Relaxed structures: I41/amd Zr9S2(110) on Fm-3m NiSi2(110)

1 cell of Zr9S2(110) on 6 of NiSi2(110), with [1-1-1] along [1-1-4]; the film is strained by −3.0% and −4.9% in the plane and +3.2% along its normal. The learned potential PET-MAD placed the film on the substrate, for up to three pairs of terminations. DFT then relaxed up to 6 Å on each side of the interface, with the rest of the substrate held and the rest of the film rigid, and the same atoms of each slab alone.

The strained slab of I41/amd Zr9S2(110) alone (16 S and 72 Zr atoms), relaxed in r2SCAN+rVV10:
88
Lattice="3.8004 10.7491 0 -11.4011 0 0 0 0 26.88" pbc="T T F"
Zr -11.17 0.283 6.772
Zr -8.509 7.93 6.772
Zr -0.004 8.509 6.966
Zr -4.471 10.452 6.966
Zr -3.481 2.719 7.226
Zr -4.795 5.495 7.226
Zr -9.22 2.614 7.478
Zr 0.942 5.594 7.482
Zr -5.486 0.259 8.033
Zr -2.789 7.954 8.032
Zr -5.917 8.23 8.142
Zr 1.442 10.731 8.143
Zr -6.243 3.097 8.52
Zr -2.034 5.115 8.525
Zr -0.649 2.62 8.755
Zr -7.622 5.595 8.755
S -7.938 9.481 8.98
S -7.751 1.127 9.082
S -0.526 7.087 9.084
S -4.14 4.107 9.412
Zr -10.162 0.553 9.63
Zr 1.886 7.659 9.629
Zr -3.915 9.477 10.169
Zr -0.559 9.485 10.171
Zr -3.724 1.728 10.32
Zr -4.552 6.487 10.32
Zr -8.694 3.198 10.551
Zr 0.414 5.017 10.556
Zr -6.817 8.508 11.169
Zr 2.339 10.454 11.169
Zr -6.512 1.111 11.429
Zr -1.768 7.102 11.43
Zr -5.809 4.084 11.576
Zr -2.47 4.13 11.578
Zr -0.044 2.36 12.091
Zr -8.232 5.852 12.092
S -2.234 9.483 12.348
Zr -9.637 0.216 12.657
S -2.428 1.679 12.653
S -5.848 6.536 12.652
Zr 1.363 7.995 12.658
S -9.841 4.107 12.947
Zr -4.409 8.546 13.167
Zr -0.064 10.421 13.173
Zr -4.726 2.54 13.72
Zr -3.554 5.676 13.725
Zr -7.751 2.895 13.893
Zr -0.532 5.31 13.899
Zr -0.919 0.094 14.215
Zr -7.357 8.113 14.22
Zr -6.627 0.096 14.66
Zr -1.656 8.116 14.656
Zr -2.069 2.877 14.984
Zr -6.217 5.323 14.981
Zr -10.434 2.541 15.135
Zr -9.252 5.672 15.133
Zr 1.3 8.519 15.697
Zr -5.778 10.446 15.697
S -4.139 4.11 15.928
S -8.113 1.688 16.188
S -0.166 6.528 16.187
Zr -3.956 0.158 16.283
Zr -4.317 8.057 16.277
S -7.938 9.482 16.496
Zr -5.755 2.371 16.749
Zr -2.526 5.847 16.755
Zr -8.126 4.137 17.306
Zr -0.155 4.077 17.304
Zr -0.848 1.067 17.405
Zr -7.433 7.146 17.407
Zr -1.08 8.457 17.845
Zr -3.399 10.507 17.845
Zr -3.077 2.989 18.232
Zr -5.204 5.216 18.233
Zr -9.461 1.782 18.373
Zr 1.173 6.426 18.377
Zr 1.857 9.327 18.621
Zr -6.339 9.631 18.62
Zr -3.794 7.721 19.241
Zr -4.493 0.491 19.254
S -9.841 4.103 19.43
Zr -6.004 2.899 19.655
Zr -2.265 5.307 19.654
S -2.101 0.944 19.923
S -6.181 7.267 19.925
S -2.245 9.477 20.047
Zr -0.56 2.89 20.073
Zr -7.727 5.324 20.07

The interface (42 Ni, 16 S, 84 Si and 72 Zr atoms), relaxed in r2SCAN+rVV10:
214
Lattice="3.8004 10.7491 0 -11.4011 0 0 0 0 40.32" pbc="T T F"
Si -9.497 1.429 6.713
Si -5.696 1.429 6.713
Si -1.896 1.429 6.713
Si -9.496 3.952 6.711
Si -5.696 3.952 6.711
Si -1.895 3.952 6.711
Si -5.696 6.804 6.713
Si -1.896 6.804 6.713
Si 1.904 6.804 6.713
Si -5.696 9.327 6.711
Si -1.895 9.327 6.711
Si 1.905 9.327 6.711
Ni -11.398 0.004 6.823
Ni -7.597 0.004 6.823
Ni -3.797 0.004 6.823
Ni -7.597 5.379 6.823
Ni -3.797 5.379 6.823
Ni 0.003 5.379 6.823
Si -7.598 1.353 8.61
Si -3.798 1.353 8.61
Si 0.002 1.353 8.61
Si -7.599 4.027 8.609
Si -3.799 4.027 8.609
Si 0.002 4.027 8.609
Si -7.598 6.728 8.61
Si -3.798 6.728 8.61
Si 0.003 6.728 8.61
Si -7.599 9.401 8.609
Si -3.799 9.401 8.609
Si 0.002 9.401 8.609
Ni -9.499 2.69 8.762
Ni -5.699 2.69 8.762
Ni -1.899 2.69 8.762
Ni -5.699 8.064 8.762
Ni -1.899 8.064 8.762
Ni 1.902 8.064 8.762
Ni -7.601 0.001 10.553
Ni -3.801 0.001 10.553
Ni 0 0.001 10.553
Si -9.5 1.33 10.559
Si -5.7 1.33 10.559
Si -1.899 1.33 10.559
Si -9.501 4.046 10.561
Si -5.701 4.046 10.561
Si -1.9 4.046 10.561
Ni -7.601 5.376 10.553
Ni -3.801 5.376 10.553
Ni 0 5.376 10.553
Si -5.7 6.704 10.559
Si -1.899 6.704 10.559
Si 1.901 6.704 10.559
Si -5.701 9.421 10.561
Si -1.9 9.421 10.561
Si 1.9 9.421 10.561
Si -7.601 1.344 12.438
Si -3.8 1.344 12.438
Si 0 1.344 12.438
Ni -9.501 2.687 12.438
Ni -5.701 2.687 12.438
Ni -1.9 2.687 12.438
Si -7.601 4.031 12.438
Si -3.8 4.031 12.438
Si 0 4.031 12.438
Si -7.601 6.718 12.438
Si -3.8 6.718 12.438
Si 0 6.718 12.438
Ni -5.701 8.062 12.438
Ni -1.9 8.062 12.438
Ni 1.9 8.062 12.438
Si -7.601 9.405 12.438
Si -3.8 9.405 12.438
Si 0 9.405 12.438
Ni -7.591 0.022 14.33
Ni -3.8 0.024 14.329
Ni -0.021 0.021 14.314
Si -9.507 1.356 14.325
Si -9.504 4.022 14.322
Ni -7.586 5.342 14.317
Ni -3.793 5.354 14.307
Ni -0.012 5.35 14.346
Si -5.693 6.693 14.303
Si -1.896 6.716 14.342
Si 1.895 6.688 14.324
Si -5.698 9.424 14.313
Si -1.887 9.405 14.347
Si 1.891 9.405 14.327
Si -5.695 1.373 14.375
Si -1.906 1.384 14.378
Si -5.684 4.003 14.366
Si -1.899 4.007 14.376
Ni -5.689 8.043 16.119
Ni -9.528 2.702 16.2
Si -7.6 6.719 16.206
Si -3.771 6.733 16.209
Ni 1.888 8.022 16.164
Ni -1.867 8.057 16.213
Si -7.598 9.371 16.18
Si -3.778 9.378 16.218
Si 0.013 9.384 16.223
Si -7.602 1.317 16.276
Si -3.782 1.284 16.293
Si 0.001 1.32 16.253
Ni -5.674 2.691 16.324
Ni -1.929 2.724 16.334
Si -7.625 4.067 16.269
Si -3.788 4.122 16.278
Si -0.013 4.076 16.332
Si 0.009 6.689 16.274
Ni -7.537 10.648 18.049
Si -5.728 1.114 18.109
Si -1.742 1.283 18.12
Si -9.456 1.377 18.09
Si -9.482 4.017 18.143
Si -5.758 4.255 18.05
Ni -7.643 5.463 18.113
Ni -3.774 5.503 18.117
Si -5.719 6.806 18.125
Si -5.642 9.33 18.073
Si 1.892 9.292 18.094
Ni 0.05 10.627 18.118
Ni -3.775 10.651 18.101
Ni 0.044 5.436 18.22
Si -1.807 6.816 18.236
Si -1.764 4.133 18.307
Si 1.863 6.819 18.258
Si -1.818 9.281 18.292
Zr -3.849 2.698 19.065
Zr -7.573 8.126 19.679
Zr -7.448 2.731 19.774
Zr -3.87 8.04 19.795
Zr -9.58 0.03 20.363
Zr -0.015 7.998 20.407
Zr 2.059 10.685 20.368
Zr -5.599 5.371 20.5
Zr -5.463 0.012 20.649
Zr 1.824 5.293 20.567
Zr -2.359 5.516 20.635
S -3.463 1.527 21.21
Zr -1.232 2.997 21.224
S -9.577 2.782 21.358
S -3.809 9.746 21.608
S -7.629 6.634 21.693
Zr -7.777 1.319 22.518
Zr 0.192 1.098 22.627
Zr -7.981 9.062 22.612
Zr -5.036 2.734 22.68
Zr -7.526 4.25 22.667
Zr -0.584 5.783 22.84
Zr -2.918 7.702 22.799
Zr -2.81 0.446 23.345
Zr -5.877 6.626 23.644
Zr 2.085 6.668 23.707
Zr 1.288 3.657 23.792
Zr -5.238 9.67 23.778
Zr -3.4 4.969 24.098
Zr -0.278 8.455 24.138
S -9.482 1.294 24.648
Zr -2.06 10.568 24.552
Zr -1.631 2.889 24.7
S -5.819 4.269 24.754
S 2.058 9.124 24.801
S -1.874 6.716 25.105
Zr -7.226 2.218 25.327
Zr -0.322 0.393 25.43
Zr -8.163 5.107 25.855
Zr -7.021 8.248 25.853
Zr 0.19 5.469 26.031
Zr -3.973 7.886 26.032
Zr -4.332 2.696 26.36
Zr 0.548 10.664 26.36
Zr -10.028 2.697 26.794
Zr -5.157 10.661 26.797
Zr -5.506 5.476 27.121
Zr 1.726 7.88 27.121
Zr -2.462 5.109 27.302
Zr -1.318 8.25 27.303
Zr -5.987 0.365 27.84
Zr -1.601 2.244 27.842
S -7.592 6.676 28.079
S -0.168 4.249 28.335
S -3.617 9.104 28.335
Zr -7.397 2.804 28.422
Zr 3.614 10.547 28.422
S -3.794 1.305 28.651
Zr -9.198 4.927 28.91
Zr -5.988 8.427 28.911
Zr -3.568 6.673 29.38
Zr -0.217 6.686 29.38
Zr -4.29 3.682 29.558
Zr 0.512 9.676 29.552
Zr -8.342 0.308 29.926
Zr 0.761 2.295 29.926
Zr -6.429 5.744 30.37
Zr 2.65 7.611 30.363
Zr -1.556 4.295 30.619
Zr -2.221 9.074 30.616
Zr -5.479 1.315 30.858
Zr -2.099 1.296 30.859
Zr -8.034 3.191 31.43
Zr -7.148 10.162 31.443
S -1.907 6.687 31.504
S -5.618 3.753 31.944
Zr 1.297 5.177 31.937
Zr -5.058 8.174 31.941
S 1.835 9.598 31.932
S -9.49 1.301 32.142
Zr -4.036 5.678 32.412
Zr 0.245 7.676 32.4
Zr -0.125 2.721 32.842
Zr -3.318 2.92 32.836
Zr -0.448 10.442 32.838
Zr -3.642 10.649 32.846
Zr -1.336 5.255 33.674
Zr -2.454 8.112 33.679

The strained slab of I41/amd Zr9S2(110) alone (16 S and 72 Zr atoms), relaxed in r2SCAN+rVV10:
88
Lattice="3.8004 10.7491 0 -11.4011 0 0 0 0 28" pbc="T T F"
Zr -7.2 5.205 6.9
Zr -8.033 8.083 6.899
Zr -9.072 2.91 7.701
Zr -6.159 10.377 7.704
Zr -5.925 2.681 7.759
Zr 2.095 10.608 7.758
Zr 1.629 5.689 8.184
Zr -5.456 7.602 8.178
S -3.815 1.27 8.352
Zr -4.308 5.142 8.536
Zr 0.478 8.146 8.532
S 0.083 3.733 8.683
S -3.911 9.556 8.684
Zr -2.337 3.125 9.079
S -7.611 6.642 9.129
Zr -1.49 10.163 9.081
Zr -7.831 1.252 9.74
Zr 0.2 1.287 9.74
Zr -7.295 4.244 9.966
Zr -7.937 9.041 9.962
Zr -0.746 5.744 10.187
Zr -3.083 7.543 10.186
Zr -2.698 0.295 10.619
Zr -4.931 2.244 10.618
Zr -9.993 3.647 11.037
Zr -5.237 9.642 11.037
Zr -5.913 6.641 11.2
Zr 2.085 6.646 11.199
Zr -3.5 4.886 11.626
Zr -0.329 8.402 11.627
S -9.516 1.269 11.939
Zr -1.704 2.793 12.144
Zr -2.124 10.495 12.143
S -5.881 4.186 12.221
S 2.051 9.101 12.22
S -1.914 6.644 12.491
Zr -7.317 2.173 12.749
Zr -0.313 0.365 12.75
Zr -8.186 5.073 13.274
Zr -7.044 8.214 13.272
Zr 0.167 5.434 13.45
Zr -3.996 7.851 13.451
Zr -4.355 2.661 13.779
Zr 0.526 10.629 13.779
Zr -10.051 2.663 14.213
Zr -5.18 10.627 14.216
Zr -5.529 5.441 14.541
Zr 1.703 7.845 14.54
Zr -2.484 5.075 14.721
Zr -1.341 8.216 14.722
Zr -6.01 0.33 15.259
Zr -1.624 2.21 15.261
S -7.614 6.641 15.498
Zr -7.42 2.769 15.841
S -0.191 4.214 15.754
S -3.64 9.069 15.754
Zr 3.591 10.512 15.842
S -3.817 1.27 16.071
Zr -9.221 4.893 16.33
Zr -6.011 8.393 16.331
Zr -3.591 6.638 16.8
Zr -0.239 6.652 16.799
Zr -4.313 3.647 16.978
Zr 0.489 9.642 16.971
Zr -8.364 0.274 17.345
Zr 0.739 2.261 17.346
Zr -6.452 5.709 17.789
Zr 2.627 7.576 17.782
Zr -1.579 4.261 18.039
Zr -2.244 9.04 18.035
Zr -5.502 1.281 18.277
Zr -2.122 1.262 18.278
Zr -8.057 3.156 18.849
S -1.93 6.652 18.924
Zr -7.171 10.128 18.862
S -5.641 3.718 19.363
Zr 1.274 5.142 19.356
Zr -5.081 8.139 19.36
S 1.812 9.563 19.352
S -9.512 1.267 19.562
Zr -4.059 5.644 19.831
Zr 0.222 7.642 19.819
Zr -0.148 2.686 20.262
Zr -3.341 2.885 20.256
Zr -0.471 10.407 20.258
Zr -3.665 10.614 20.266
Zr -1.359 5.221 21.094
Zr -2.477 8.078 21.099

The interface (42 Ni, 16 S, 84 Si and 72 Zr atoms), relaxed in r2SCAN+rVV10:
214
Lattice="3.8004 10.7491 0 -11.4011 0 0 0 0 40.32" pbc="T T F"
Si -9.497 1.429 6.82
Si -5.696 1.429 6.82
Si -1.896 1.429 6.82
Si -9.496 3.952 6.818
Si -5.696 3.952 6.818
Si -1.895 3.952 6.818
Si -5.696 6.804 6.82
Si -1.896 6.804 6.82
Si 1.904 6.804 6.82
Si -5.696 9.327 6.818
Si -1.895 9.327 6.818
Si 1.905 9.327 6.818
Ni -11.398 0.004 6.93
Ni -7.597 0.004 6.93
Ni -3.797 0.004 6.93
Ni -7.597 5.379 6.93
Ni -3.797 5.379 6.93
Ni 0.003 5.379 6.93
Si -7.598 1.353 8.717
Si -3.798 1.353 8.717
Si 0.002 1.353 8.717
Si -7.599 4.027 8.716
Si -3.799 4.027 8.716
Si 0.002 4.027 8.716
Si -7.598 6.728 8.717
Si -3.798 6.728 8.717
Si 0.003 6.728 8.717
Si -7.599 9.401 8.716
Si -3.799 9.401 8.716
Si 0.002 9.401 8.716
Ni -9.499 2.69 8.868
Ni -5.699 2.69 8.868
Ni -1.899 2.69 8.868
Ni -5.699 8.064 8.868
Ni -1.899 8.064 8.868
Ni 1.902 8.064 8.868
Ni -7.601 0.001 10.66
Ni -3.801 0.001 10.66
Ni 0 0.001 10.66
Si -9.5 1.33 10.666
Si -5.7 1.33 10.666
Si -1.899 1.33 10.666
Si -9.501 4.046 10.668
Si -5.701 4.046 10.668
Si -1.9 4.046 10.668
Ni -7.601 5.376 10.66
Ni -3.801 5.376 10.66
Ni 0 5.376 10.66
Si -5.7 6.704 10.666
Si -1.899 6.704 10.666
Si 1.901 6.704 10.666
Si -5.701 9.421 10.668
Si -1.9 9.421 10.668
Si 1.9 9.421 10.668
Si -7.601 1.344 12.545
Si -3.8 1.344 12.545
Si 0 1.344 12.545
Ni -9.501 2.687 12.545
Ni -5.701 2.687 12.545
Ni -1.9 2.687 12.545
Si -7.601 4.031 12.545
Si -3.8 4.031 12.545
Si 0 4.031 12.545
Si -7.601 6.718 12.545
Si -3.8 6.718 12.545
Si 0 6.718 12.545
Ni -5.701 8.062 12.545
Ni -1.9 8.062 12.545
Ni 1.9 8.062 12.545
Si -7.601 9.405 12.545
Si -3.8 9.405 12.545
Si 0 9.405 12.545
Ni -0.033 -0.001 14.398
Si -9.514 1.312 14.414
Si -5.702 1.339 14.425
Si -1.919 1.351 14.448
Si -9.514 4.06 14.429
Si -5.693 4.064 14.422
Ni -7.587 5.388 14.388
Ni -3.792 5.403 14.423
Si -5.706 9.399 14.443
Ni -3.782 10.723 14.43
Ni -0.006 10.739 14.403
Si -1.892 4.049 14.463
Ni -0.012 5.398 14.458
Si -5.712 6.737 14.486
Si -1.899 6.733 14.494
Si 1.907 6.718 14.495
Si -1.89 9.363 14.47
Si 1.893 9.376 14.454
Ni -9.52 2.672 16.194
Ni -5.709 2.719 16.24
Si -7.614 1.383 16.327
Si -3.837 1.363 16.305
Si -0.014 1.386 16.318
Ni -1.957 2.697 16.3
Si -7.642 4 16.27
Ni -5.734 8.095 16.322
Ni 1.913 8.055 16.339
Si 0.005 9.402 16.306
Si -7.592 9.455 16.317
Si -3.843 4.072 16.351
Si -7.604 6.595 16.417
Si -3.856 6.716 16.41
Ni -1.853 8.031 16.397
Si -3.772 9.401 16.363
Si 0.018 4.04 16.463
Si 0.083 6.592 16.553
Si 1.91 9.558 18.009
Ni -3.808 0.038 18.128
Si -5.542 9.479 18.125
Ni -7.579 0.096 18.191
Ni 0.024 0.097 18.158
Si -5.696 1.509 18.167
Si -9.54 1.605 18.189
Si -5.854 4.137 18.212
Ni -7.935 5.115 18.153
Ni -3.852 5.332 18.215
Si -1.928 6.536 18.235
Si -1.932 9.562 18.233
Si -1.941 1.394 18.281
Si -1.946 3.889 18.295
Ni 0.004 5.158 18.499
Zr -7.485 7.905 18.887
Zr 0 8.004 19.386
Si -9.63 3.806 19.515
Si 1.99 6.184 19.587
Si -5.085 6.248 20.002
Zr -9.497 0.093 20.347
Zr -0.506 2.519 20.339
Zr -3.223 8.306 20.377
Zr 1.687 10.434 20.452
Zr -5.411 0.429 20.557
Zr -2.534 5.016 20.64
Zr -7.248 4.563 20.712
S -4.927 3.274 21.114
S -7.641 9.278 21.064
S -7.51 1.713 21.197
S -1.295 7.009 21.565
Zr 0.768 5.485 21.808
Zr -5.705 8.075 21.922
Zr -3.152 2.024 22.189
Zr -9.493 2.695 22.297
Zr -0.247 8.986 22.641
Zr -4.754 5.22 22.779
Zr -0.117 0.365 22.923
Zr 2.769 7.835 22.875
Zr -4.13 10.629 22.996
Zr -6.356 2.643 23.49
Zr -0.798 3.343 23.536
Zr -7.846 5.079 23.694
Zr -1.957 5.905 23.864
S -6.367 7.041 24.128
S -2.296 9.434 24.081
S -2.136 1.25 24.301
S 1.373 4.151 24.49
Zr -4.648 0.621 24.621
Zr -3.96 7.703 24.645
Zr -6.339 9.552 25.112
Zr 1.687 9.501 25.167
Zr -9.542 1.775 25.339
Zr 1.004 6.567 25.261
Zr -3.119 3.187 25.689
Zr -5.381 5.132 25.689
Zr -1.215 8.565 26.126
Zr -3.484 10.503 26.123
Zr -0.887 1.148 26.45
Zr -7.611 7.165 26.45
Zr -0.222 4.142 26.632
Zr -8.28 4.173 26.631
Zr -5.866 2.406 27.171
Zr -2.632 5.916 27.169
S 3.358 9.535 27.388
Zr -4.045 0.268 27.697
S -8.237 1.732 27.692
S -0.255 6.588 27.692
Zr -4.446 8.047 27.698
S -4.248 4.159 27.987
Zr 1.184 8.598 28.207
Zr -5.873 10.473 28.213
Zr 0.87 2.587 28.761
Zr -9.37 5.732 28.764
Zr -2.163 2.914 28.889
Zr -6.338 5.392 28.895
Zr -6.71 0.165 29.212
Zr -1.784 8.144 29.218
Zr -0.957 0.183 29.747
Zr -7.539 8.13 29.745
Zr -7.848 2.981 30.007
Zr -0.656 5.325 30.002
Zr -4.827 2.595 30.153
Zr -3.674 5.722 30.151
Zr -4.57 8.633 30.672
Zr -0.127 10.437 30.673
S 1.451 4.16 30.908
S -2.568 1.756 31.234
S -5.927 6.564 31.235
S -2.347 9.531 31.432
Zr 1.242 8.004 31.548
Zr -9.731 0.313 31.556
Zr -0.209 2.499 31.808
Zr -8.289 5.818 31.805
Zr -6.677 1.127 32.208
Zr -1.823 7.184 32.212
Zr -5.894 4.14 32.293
Zr -2.606 4.176 32.29
Zr -6.835 8.41 32.846
Zr 2.127 10.65 32.846
Zr -8.873 3.115 33.093
Zr 0.367 5.209 33.089
Zr -4.073 1.723 33.34
Zr -4.432 6.586 33.349
Zr -4.005 9.427 33.533
Zr -0.689 9.626 33.538

The strained slab of I41/amd Zr9S2(110) alone (16 S and 72 Zr atoms), relaxed in r2SCAN+rVV10:
88
Lattice="3.8004 10.7491 0 -11.4011 0 0 0 0 26.88" pbc="T T F"
Zr -9.913 0.314 6.784
S -4.233 4.186 6.824
Zr 1.441 8.049 6.784
S -7.611 1.151 7.021
S -0.863 7.212 7.022
Zr -0.255 2.923 7.222
Zr -8.215 5.44 7.221
S 3.365 9.555 7.448
Zr -6.418 3.313 7.548
Zr -2.049 5.053 7.561
Zr -3.065 8.161 8.144
Zr -5.414 0.217 8.157
Zr -9.253 2.755 8.61
Zr 0.785 5.604 8.613
Zr -5.952 8.445 8.558
Zr 1.28 10.664 8.558
Zr -3.66 2.758 8.999
Zr -4.812 5.604 9
Zr -8.17 0.052 9.469
Zr -0.305 8.307 9.468
Zr -11.248 0.422 9.573
Zr 2.776 7.937 9.572
Zr -0.715 3.273 10.103
Zr -7.754 5.087 10.1
S -2.334 9.555 10.4
Zr -6.314 2.691 10.614
Zr -2.155 5.672 10.617
S -2.14 1.264 10.694
S -6.33 7.097 10.694
S 1.466 4.18 10.918
Zr -4.534 0.566 11.156
Zr -3.934 7.795 11.152
Zr 1.679 9.521 11.734
Zr -6.347 9.587 11.735
Zr -9.478 1.828 11.881
Zr 1.006 6.532 11.881
Zr -3.106 3.209 12.227
Zr -5.368 5.154 12.227
Zr -1.201 8.587 12.664
Zr -3.47 10.525 12.662
Zr -0.873 1.17 12.989
Zr -7.597 7.187 12.989
Zr -8.266 4.195 13.169
Zr -0.208 4.164 13.17
Zr -5.852 2.428 13.709
Zr -2.618 5.937 13.707
S 3.372 9.557 13.926
Zr -4.031 0.29 14.235
S -8.223 1.754 14.231
S -0.242 6.61 14.23
Zr -4.432 8.069 14.236
S -4.235 4.181 14.525
Zr 1.197 8.62 14.746
Zr -5.86 10.495 14.751
Zr 0.884 2.609 15.299
Zr -9.356 5.754 15.302
Zr -2.149 2.936 15.427
Zr -6.324 5.414 15.434
Zr -6.697 0.187 15.751
Zr -1.77 8.166 15.756
Zr -0.944 0.205 16.286
Zr -7.525 8.152 16.283
Zr -7.835 3.003 16.546
Zr -0.642 5.347 16.541
Zr -4.813 2.617 16.691
Zr -3.661 5.744 16.69
Zr -4.556 8.655 17.211
Zr -0.113 10.459 17.211
S 1.465 4.182 17.446
S -2.555 1.778 17.773
S -5.914 6.586 17.774
S -2.333 9.553 17.971
Zr -9.717 0.335 18.095
Zr 1.256 8.026 18.086
Zr -0.195 2.521 18.346
Zr -8.275 5.84 18.343
Zr -6.663 1.149 18.747
Zr -5.881 4.162 18.831
Zr -2.592 4.198 18.829
Zr -1.81 7.206 18.751
Zr -6.821 8.431 19.385
Zr 2.14 10.672 19.385
Zr -8.859 3.137 19.631
Zr 0.38 5.231 19.627
Zr -4.059 1.745 19.879
Zr -4.418 6.608 19.888
Zr -3.992 9.449 20.072
Zr -0.675 9.648 20.076
